Crystal record: NaCaIn3P4 (P-43m)

This crystal was modelled from NaSrIn3P4 (P-43m; itself a randomly generated crystal) by replacing Sr by Ca.

The geometry is from PBE (VASP, 500 eV cutoff) under symmetry constraints. Single-point runs followed with G0W0@PBE (VASP) and MS2 (GPAW). Values from the machine-learned potential MACE-MPA-0+D3(BJ) follow a separate relaxation.

Computing times, on virtual CPUs of a shared server
Method | k-points | One run
PBE (VASP) | 4×4×4 | not given
MS2 (GPAW) | 4×4×4 | 3.6 min on 2 CPUs
HSEsol (VASP) | 3×3×3 | not given
G0W0@PBE (VASP) | 2×2×2 | not given
MACE-MPA-0+D3(BJ) | n/a | under 1 s on 1 CPU
One run is the wall time to compute the 9-atom cell from scratch, at fixed geometry with those k-points, plus any analysis of its bands, orbitals and charges, which differs between methods.

The G0W0@PBE gap is rough, as its k-mesh is coarse. The formation energy's elemental references include orthorhombic P.

Band gap (eV): PBE gives 0.51, G0W0@PBE gives 0.81, MS2 gives 0.81
Formation energy (eV/atom): PBE gives −0.341, MACE-MPA-0+D3(BJ) gives −0.287
Volume per atom (Å³): PBE gives 27.05, MACE-MPA-0+D3(BJ) gives 26.16
Bulk modulus (GPa): MACE-MPA-0+D3(BJ) gives 54
Harmonic-mean electron mass (m_e): PBE gives 0.070
Harmonic-mean hole mass (m_e): PBE gives 0.21
Shear modulus (GPa): MACE-MPA-0+D3(BJ) gives 16

In PBE the gap is direct; the valence edge is mainly P p; the conduction edge is mainly In s and P s. The hybrid HSEsol in the program VASP disagrees on the band gap, giving 1.07 eV.

At 0 K, PBE finds no imaginary vibration at the zone centre.

The crystal is cubic (P-43m). Its primitive cell in POSCAR format:
NaCaIn3P4
1.0
-6.2442 0 0
0 0 6.2442
0 6.2442 0
Na P Ca In
1 4 1 3
Direct
0.5 0.5 0.5
0.255 0.255 0.745
0.745 0.255 0.255
0.745 0.745 0.745
0.255 0.745 0.255
0 0 0
0.5 0 0.5
0.5 0.5 0
0 0.5 0.5

Ca has 4 P at 2.76 Å.